Relaxed structures: amorphous Hf87Mg13 oxynitride with 50% N

A learned potential made each cell by melting and quenching, and DFT then relaxed it at 0 K.

A cell of the glass, with its volume free (Hf35Mg5N30O30), relaxed in r2SCAN+rVV10:
100
Lattice="10.9585 0 0 0 10.9585 0 0 0 10.9585" pbc="T T T"
Hf 0.635 0.518 0.186
Mg 7.103 10.075 0.194
O 4.903 6.869 0.289
Hf 6.493 2.489 0.581
O 2.217 5.092 0.594
Hf 3.844 9.649 0.61
N 2.635 7.965 0.822
N 10.884 9.618 1.038
N 5.264 4.129 1.143
N 10.546 4.467 1.613
N 8.696 7.983 1.779
O 8.08 2.365 1.911
O 2.902 2.888 1.923
O 0.226 1.332 1.978
O 7.638 10.431 2.002
N 5.132 8.987 2.098
O 5.592 1.702 2.313
N 2.71 10.559 2.335
Hf 4.279 6.955 2.369
Hf 1.423 8.603 2.359
Hf 1.591 4.748 2.488
Mg 9.732 6.291 2.57
Hf 9.909 2.812 2.683
Hf 9.614 9.946 2.668
O 0.846 6.624 2.915
Hf 6.993 8.418 3.014
Hf 2.058 1.438 3.121
Hf 4.631 3.507 3.062
Hf 7.155 0.921 3.297
N 3.416 5.23 3.542
O 0.929 3.174 3.603
N 5.91 6.805 3.573
O 9.259 0.805 3.744
N 2.984 8.069 3.751
Hf 4.065 9.821 3.756
N 0.108 9.243 3.945
O 3.703 1.952 4.349
O 8.344 9.263 4.296
O 6.001 10.35 4.26
O 9.258 3.284 4.498
O 5.952 3.937 4.516
N 9.233 6.45 4.545
O 1.391 1.035 4.979
Hf 1.797 6.754 5.028
O 7.211 1.519 5.224
Hf 5.097 5.851 5.329
Hf 9.643 8.225 5.406
Mg 1.068 3.126 5.542
O 0.684 5.072 5.533
Hf 1.064 10.051 5.606
Hf 9.582 4.881 5.69
N 3.364 10.048 5.83
Hf 9.208 1.325 5.891
Mg 6.348 10.87 6.153
Hf 3.308 1.291 6.345
N 3.325 6.494 6.308
Hf 6.326 3.105 6.386
N 0.759 8.012 6.359
N 10.21 10.553 6.391
O 5.866 7.327 6.559
O 10.519 2.602 6.681
N 5.054 4.513 6.903
O 8.026 4.034 7.015
Hf 4.156 8.485 6.988
O 8.586 8.552 7.099
N 5.17 1.466 7.159
N 2.322 2.967 7.151
O 9.595 6.045 7.371
O 1.797 0.378 7.596
Hf 3.182 4.768 7.632
N 8.004 0.805 7.713
N 5.729 9.671 7.768
Hf 0.212 6.965 8.218
Hf 7.027 8.124 8.182
Hf 9.394 10.215 8.291
Hf 0.702 2.218 8.433
N 3.166 8.281 8.798
Hf 1.759 9.733 8.822
Hf 5.961 0.527 8.855
Hf 8.648 4.969 8.874
N 1.572 5.681 8.963
O 7.008 6.309 9.118
N 0.009 8.79 9.144
N 10.076 3.521 9.237
N 10.531 0.649 9.442
Mg 8.779 1.93 9.371
N 4.073 4.84 9.558
N 8.157 9.092 9.727
N 9.947 6.246 10.046
O 7.332 3.822 10.134
Hf 2.998 6.679 10.199
O 4.863 1.97 10.267
N 1.536 2.584 10.314
O 7.368 1.007 10.409
Hf 5.798 5.303 10.438
O 5.323 10.222 10.392
Hf 0.293 4.607 10.526
O 2.342 10.678 10.465
Hf 9.633 8.18 10.826
Hf 3.399 3.27 10.851

A cell of the glass, with its volume free (Hf35Mg5N30O30), relaxed in r2SCAN+rVV10:
100
Lattice="10.7924 0 0 0 10.7924 0 0 0 10.7924" pbc="T T T"
O 7.594 5.181 0.008
O 10.287 4.316 0.302
O 1.711 6.916 0.313
Hf 3.429 0.339 0.451
N 5.521 10.62 0.532
Hf 0.66 2.415 0.552
O 9.693 7.68 0.645
N 7.223 2.205 0.94
Hf 3.759 4.041 0.916
Hf 0.674 9.345 0.888
N 2.945 9.046 1.001
N 1.419 0.515 1.166
Mg 9.273 5.747 1.175
N 4.294 2.153 1.37
Hf 7.697 0.16 1.491
N 7.099 8.821 1.741
Hf 6.122 6.586 1.82
N 5.412 4.709 2.035
N 9.642 10.362 2.015
Mg 4.96 9.314 2.21
Hf 2.511 7.358 2.314
N 2.444 5.161 2.428
Hf 9.052 8.353 2.505
N 0.199 2.651 2.58
Hf 6.032 2.819 2.617
O 8.015 6.418 2.591
N 0.629 8.384 2.724
N 4.582 7.324 2.907
Hf 0.509 0.715 3.017
O 7.939 3.677 3.242
N 7.019 0.933 3.393
Hf 0.891 4.358 3.496
Mg 4.111 5.079 3.628
N 10.308 5.878 3.653
O 4.547 9.85 4.049
O 2.231 0.775 4.151
O 4.612 3.195 4.209
Hf 8.336 5.333 4.41
O 2.471 7.97 4.399
Hf 8.493 2.141 4.475
O 9.33 8.603 4.554
O 10.17 0.954 4.732
Hf 0.398 7.582 4.714
N 6.522 6.241 5.034
Hf 4.79 7.642 4.973
Hf 6.198 10.725 4.994
O 1.734 3.428 5.106
Hf 2.599 9.885 5.219
Hf 3.411 2.244 5.494
O 6.833 3.328 5.511
N 3.864 5.874 5.497
O 6.581 8.84 5.561
N 9.432 3.526 5.77
Hf 9.6 10.081 5.935
Mg 0.368 2.255 6.025
O 4.957 0.937 6.147
O 0.849 6.083 6.079
N 0.76 9.355 6.124
N 7.853 0.777 6.203
Hf 5.531 4.794 6.228
O 8.843 6.307 6.266
O 3.961 9.036 6.434
N 2.453 0.79 6.896
Hf 2.519 5.238 6.899
Hf 7.347 7.53 6.889
N 3.827 3.537 7.065
Hf 7.795 2.848 7.228
Hf 10.194 5.072 7.207
O 10.297 0.799 7.426
N 8.848 9.019 7.536
O 5.657 6.567 7.572
Hf 4.29 10.574 7.804
N 1.027 3.832 7.875
O 6.677 4.369 7.914
Hf 1.118 10.419 8.07
Hf 7.771 10.712 8.298
O 9.167 3.689 8.489
N 6.044 9.743 8.47
Mg 10.534 2.272 8.659
Hf 2.723 2.635 8.651
N 2.737 6.149 8.743
N 10.36 6.298 8.852
O 2.884 9.458 8.888
N 7.317 1.853 8.998
O 7.512 7.316 9.156
O 1.285 1.283 9.344
N 4.009 1.147 9.38
Hf 6.125 5.688 9.417
Hf 9.48 8.008 9.362
O 0.292 9.292 9.63
Hf 1.111 5.373 9.838
Hf 3.222 7.742 9.939
O 5.04 3.937 10.05
O 8.212 9.931 10.181
Hf 5.706 1.902 10.302
O 9.796 1.823 10.441
Hf 8.438 3.285 10.43
Hf 6.41 8.936 10.377
N 2.142 3.591 10.472
N 5.157 7.168 10.67

A cell of the glass, with its volume free (Hf35Mg5N30O30), relaxed in r2SCAN+rVV10:
100
Lattice="11.006 0 0 0 11.006 0 0 0 11.006" pbc="T T T"
Mg 1.183 3.932 0.029
Hf 3.284 1.399 0.203
Hf 10.319 1.787 0.191
Hf 4.016 5.068 0.181
N 7.537 4.473 0.642
N 9.033 6.695 0.62
Hf 2.961 8.768 0.843
Hf 5.788 10.079 0.86
O 0.844 7.328 1.038
Hf 6.973 6.507 1.09
N 10.248 3.75 1.205
O 2.444 4.582 1.427
Hf 10.707 9.556 1.568
N 10.281 0.514 1.798
O 5.105 5.659 1.82
O 1.653 9.868 1.907
O 6.826 2.483 2.048
O 3.931 0.823 2.129
N 4.384 8.985 2.283
Hf 8.56 3.615 2.407
Hf 10.302 6.444 2.429
O 6.532 10.86 2.596
O 6.74 7.562 2.855
O 9.982 8.35 3.051
Hf 5.492 1.671 3.216
N 8.622 5.44 3.193
Hf 2.317 4.454 3.431
Hf 3.101 10.274 3.474
Hf 10.939 1.285 3.555
O 4.056 3.196 3.647
Hf 5.19 6.375 3.801
O 9.163 2.287 3.917
O 0.882 3.065 3.882
N 0.577 5.729 3.944
Hf 6.194 9.309 3.913
O 3.221 6.231 4.035
O 1.684 0.495 4.289
N 4.621 10.41 4.808
N 2.297 8.905 4.875
Mg 9.416 8.896 4.926
N 10.151 10.925 4.913
N 6.422 1.815 5.028
N 6 4.962 5.006
Hf 7.973 5.488 5.121
N 5.638 7.819 5.288
Hf 8.376 0.992 5.352
Hf 1.476 6.991 5.373
N 7.452 10.085 5.436
Hf 4.468 3.626 5.649
Hf 0.234 4.09 5.635
O 2.523 4.263 5.638
Hf 0.91 10.224 5.751
N 8.534 7.267 6.031
O 0.014 8.388 6.129
Hf 4.003 8.56 6.113
N 9.254 4.315 6.161
Hf 5.468 0.523 6.3
N 4.108 1.897 6.645
O 2.983 7 6.835
N 0.643 5.677 6.88
Hf 7.257 8.55 6.935
O 0.257 2.624 7.095
O 8.552 1.478 7.287
Hf 9.865 6.416 7.464
Mg 2.59 5.221 7.605
O 4.415 4.378 7.7
N 1.272 10.692 7.704
N 4.674 9.31 7.91
Hf 9.337 3.249 8.09
O 6.428 7.113 8.12
O 6.085 0.818 8.229
N 8.473 9.528 8.401
Hf 4.702 2.51 8.53
Mg 6.533 5.193 8.542
Hf 1.085 1.637 8.691
N 8.68 5.141 8.68
O 6.51 3.307 8.945
Hf 10.787 9.562 8.895
Hf 3.076 10.222 8.876
Hf 7.904 0.47 9.023
N 3.106 1.249 9.12
N 10.527 7.439 9.111
O 10.458 0.607 9.378
O 10.866 3.472 9.494
Hf 5.253 7.828 9.547
O 2.232 5.183 9.761
N 1.655 9.022 9.868
N 8.591 2.27 10.04
Hf 1.235 7.048 10.085
O 5.684 5.898 10.24
Mg 8.635 8.171 10.164
Hf 9.24 4.887 10.666
O 3.539 7.183 10.665
O 6.698 0.547 10.794
N 4.525 3.035 10.799
O 9.912 9.521 10.813
N 4.005 10.203 10.785
Hf 6.729 2.729 10.919
N 1.369 1.903 10.968
N 6.598 8.398 10.96

A cell of the glass, with its volume free (Hf35Mg5N30O30), relaxed in r2SCAN+rVV10:
100
Lattice="10.8905 0 0 0 10.8905 0 0 0 10.8905" pbc="T T T"
N 3.279 0.512 0.337
O 7.968 4.896 0.311
O 7.305 7.91 0.308
Hf 7.251 0.764 0.374
Hf 2.623 4.603 0.728
Hf 10.487 2.613 0.779
N 10.187 7.187 0.973
N 2.308 6.504 1.093
O 4.478 8.716 1.144
Hf 6.281 3.838 1.285
Hf 8.929 8.802 1.276
O 1.375 9.181 1.308
Hf 1.591 0.22 1.488
Mg 4.179 1.816 1.642
Hf 9.026 5.694 1.861
N 6.26 1.731 1.975
O 4.314 3.847 2.035
O 7.283 10.038 2.093
O 9.831 3.891 2.312
Hf 5.841 8.28 2.386
N 0.068 1.41 2.513
Mg 0.665 7.657 2.495
O 1.903 4.143 2.605
O 7.745 7.323 2.735
O 2.756 1.294 2.912
N 7.322 4.588 2.908
N 10.08 9.208 3.301
Hf 6.562 0.407 3.609
Hf 3.551 5.12 3.64
N 4.801 6.786 3.553
Mg 9.715 0.321 3.687
Hf 1.226 2.653 3.699
O 9.92 6.24 3.808
Hf 8.74 3.372 4.104
N 5.287 9.469 4.059
O 1.598 7.744 4.184
Hf 8.772 8.025 4.41
Hf 6.428 5.613 4.451
N 8.102 1.473 4.553
Hf 3.547 8.37 4.635
Mg 3.418 0.825 4.715
O 5.277 1.313 4.878
N 4.865 4.321 5.008
O 7.775 9.79 4.995
N 10.618 3.447 5.084
Hf 0.588 9.298 5.132
N 2.242 5.2 5.215
Hf 0.259 5.451 5.226
N 2.494 10.073 5.329
N 2.187 2.2 5.491
O 10.435 0.21 5.582
N 7.691 4.285 5.643
N 7.266 7.075 5.781
Hf 6.039 2.864 5.901
O 9.942 8.169 5.963
Hf 6.149 8.811 6.054
Hf 8.435 0.285 6.545
Hf 3.09 3.855 6.598
N 4.168 8.279 6.555
Hf 0.561 1.905 6.676
O 10.37 5.91 6.983
O 1.148 8.565 7.007
Hf 8.191 5.63 7.188
O 7.259 1.852 7.329
N 4.695 2.671 7.442
Hf 2.743 9.697 7.404
N 6.705 10.203 7.436
O 9.608 1.519 7.903
N 1.511 3.233 7.944
O 9.205 9.771 7.948
O 1.186 0.412 8.006
Hf 10.405 7.951 8.017
O 3.673 5.216 8.099
Mg 4.115 7.106 8.287
Hf 5.642 0.885 8.437
O 9.409 4.322 8.548
N 6.839 4.782 8.454
N 3.759 0.156 8.58
O 8.499 7.225 8.64
Hf 0.416 4.668 8.909
O 5.871 7.734 8.947
Hf 8.096 2.898 8.956
Hf 4.964 3.965 9.15
O 0.756 6.628 9.088
Hf 7.45 9.115 9.204
O 2.957 8.444 9.34
Hf 10.238 0.134 9.437
Hf 2.388 1.523 9.483
O 0.206 9.136 9.549
N 6.286 2.359 9.983
Hf 6.821 6.219 10.056
N 6.08 10.47 10.074
O 3.393 3.139 10.251
Hf 4.168 9.792 10.405
N 8.931 1.917 10.58
N 8.764 10.121 10.627
N 0.73 1.068 10.689
Hf 1.329 7.72 10.716
N 0.753 4.055 10.787
N 5.261 5.213 10.834

A cell of the glass, with its volume free (Hf34Mg6N30O29), relaxed in r2SCAN+rVV10:
99
Lattice="10.9598 0 0 0 10.9598 0 0 0 10.9598" pbc="T T T"
O 2.933 0.64 0.032
N 8.705 9.992 0.123
N 3.522 7.847 0.254
N 3.662 3.746 0.76
Hf 7.046 6.198 0.848
N 6.473 8.137 0.809
Hf 1.661 4.071 0.934
O 6.357 4.256 0.948
Mg 7.628 2.775 1.145
O 6.156 1.199 1.201
Hf 6.926 10.123 1.238
Hf 10.038 5.731 1.453
Hf 1.571 7.884 1.461
O 1.316 9.931 1.462
Hf 10.128 10.029 1.664
Mg 1.73 0.833 1.877
N 1.174 5.819 1.894
Hf 4.637 7.98 2.025
N 9.165 3.855 2.131
N 10.477 8.041 2.18
N 1.375 2.795 2.362
Hf 4.819 4.35 2.367
O 8.363 6.301 2.638
N 5.362 9.809 2.747
Mg 10.467 2.445 2.81
N 5.516 6.273 2.773
O 10.628 0.558 2.885
Mg 5.128 0.998 2.905
O 2.888 8.344 3.077
N 8.293 10.017 3.098
N 3.108 0.745 3.314
O 3.146 4.635 3.452
N 5.085 2.832 3.642
Hf 9.375 7.729 3.864
Hf 2.822 2.634 4.04
Hf 8.903 4.424 4.058
Hf 1.341 5.323 4.077
Hf 3.577 10.052 4.226
Hf 6.634 9.628 4.391
Mg 9.528 0.415 4.516
N 10.299 5.939 4.495
O 9.535 2.558 4.701
O 7.492 7.808 4.827
Hf 5.93 6.334 4.863
N 7.156 4.614 5.027
O 4.803 8.137 5.147
N 1.257 3.599 5.197
N 5.273 0.011 5.277
Hf 5.561 3.245 5.568
N 2.029 6.228 5.775
N 10.076 8.396 5.812
O 10.818 0.59 6.024
N 2.42 10.015 5.986
N 3.649 2.501 6.081
N 4.684 5.104 6.141
O 7.668 10.126 6.194
Hf 3.029 7.997 6.403
Hf 10.772 2.613 6.519
Hf 0.073 6.585 6.623
O 6.748 2.162 6.839
Mg 8.074 5.067 6.843
Hf 2.701 4.252 6.857
O 10.003 4.604 6.945
O 6.889 6.617 6.86
Hf 0.338 9.753 6.933
Hf 8.152 8.287 6.964
Hf 6.178 0.245 7.136
Hf 2.823 0.856 7.147
O 1.57 2.527 7.616
N 1.32 8.037 7.596
Hf 5.169 6.147 7.952
O 9.42 6.968 8.111
O 9.611 2.051 8.155
N 4.046 7.817 8.207
O 4.413 0.408 8.303
O 9.766 9.69 8.431
O 1.431 10.867 8.42
O 0.797 5.642 8.478
O 7.465 0.489 8.716
O 8.035 4.47 8.672
N 3.467 5.061 8.72
Hf 7.481 2.565 8.814
N 7.151 8.562 8.758
Hf 9.878 5.177 9.213
Hf 2.17 7.04 9.219
N 5.573 2.677 9.486
Hf 9.391 0.516 9.558
Hf 8.835 8.311 9.848
N 5.856 6.149 9.954
Hf 5.357 8.291 9.962
Hf 4.774 4.361 10.196
Hf 1.553 10.214 10.329
Hf 4.799 1.055 10.449
N 0.912 8.196 10.408
O 8.459 2.076 10.533
O 5.583 10.23 10.539
O 10.874 4.445 10.822
N 8.921 6.371 10.775
O 0 0.391 10.867

A cell of the glass, with its volume free (Hf35Mg5N30O30), relaxed in r2SCAN+rVV10:
100
Lattice="10.9239 0 0 0 10.9239 0 0 0 10.9239" pbc="T T T"
O 5.96 3.28 0.053
N 0.913 1.715 0.243
Hf 1.43 6.678 0.179
O 10.016 10.075 0.196
Hf 3.562 9.361 0.262
Hf 6.114 7.467 0.47
Hf 9.271 5.386 0.777
O 8.895 1.57 0.852
N 3.447 2.533 0.914
N 2.311 5.085 1.05
O 5.032 5.847 1.228
Hf 0.715 10.77 1.241
O 6.689 0.737 1.331
N 2.533 7.872 1.404
Hf 7.375 2.873 1.469
N 10.46 3.789 1.45
Hf 1.666 3.299 1.583
Hf 9.244 8.459 1.562
O 5.256 9.007 1.569
Hf 4.598 0.99 1.742
O 7.848 4.81 2.206
N 2.756 10.765 2.228
Mg 3.469 6.194 2.398
O 9.777 6.654 2.364
O 7.324 7.546 2.39
O 0.191 9.089 2.479
O 5.576 2.71 2.584
O 8.6 9.867 2.965
N 10.909 0.875 3.082
Mg 7.423 0.503 3.264
Hf 10.186 2.95 3.328
Hf 2.251 8.641 3.351
Hf 5.912 8.814 3.5
N 8.165 2.349 3.566
N 1.358 3.021 3.604
Hf 8.328 6.124 3.73
Hf 1.955 0.873 3.83
N 4.202 7.879 3.924
N 5.542 10.819 3.877
Hf 5.34 4.083 3.997
N 3.549 4.871 4.135
Hf 10.332 10.143 4.232
N 1.656 7.14 4.581
N 9.504 4.596 4.829
N 6.851 5.247 4.801
N 1.492 10.08 4.899
O 7.321 8.072 5.088
Hf 7.791 3.352 5.266
Hf 2.31 3.523 5.3
Hf 3.543 6.598 5.376
N 3.008 1.595 5.501
O 9.93 8.387 5.461
Hf 5.211 0.78 5.724
N 5.629 2.929 5.68
O 9.537 0.033 5.855
Hf 0.854 7.821 6.311
Hf 8.383 9.401 6.505
N 7.042 0.149 6.584
O 0.79 3.589 6.626
Hf 6.934 6.629 6.572
O 3.034 4.755 6.847
N 5.082 6.132 6.819
Hf 2.334 10.922 6.805
O 8.824 2.913 6.951
Hf 9.966 4.691 6.96
O 2.837 7.636 7.013
O 0.371 6.163 7.308
N 4.23 10.643 7.252
Hf 4.846 4.015 7.634
O 1.027 9.461 7.577
O 7.051 8.332 7.801
Hf 7.881 1.4 7.877
N 8.348 5.8 7.858
O 9.44 9.179 8.321
O 1.382 0.974 8.357
O 6.464 2.813 8.36
Hf 1.748 4.397 8.391
Mg 5.651 9.773 8.491
Hf 4.035 6.906 8.562
N 3.375 3.126 9.03
O 10.793 3.942 9.068
Hf 0.152 10.384 9.085
O 9.442 0.968 9.233
N 5.168 5.253 9.234
Hf 8.682 7.5 9.327
O 6.83 0.327 9.358
Mg 7.092 4.587 9.488
N 2.405 6.061 9.451
Mg 5.53 1.77 9.791
N 4.799 8.29 9.875
Hf 2.656 1.358 10.073
N 1.741 10.104 10.41
Hf 10.138 2.599 10.47
O 8.459 3.787 10.626
O 7.583 6.206 10.595
N 4.356 0.335 10.696
N 10.225 7.003 10.684
Hf 4.147 4.412 10.898
N 7.805 8.776 10.896
Hf 8.033 10.844 10.881
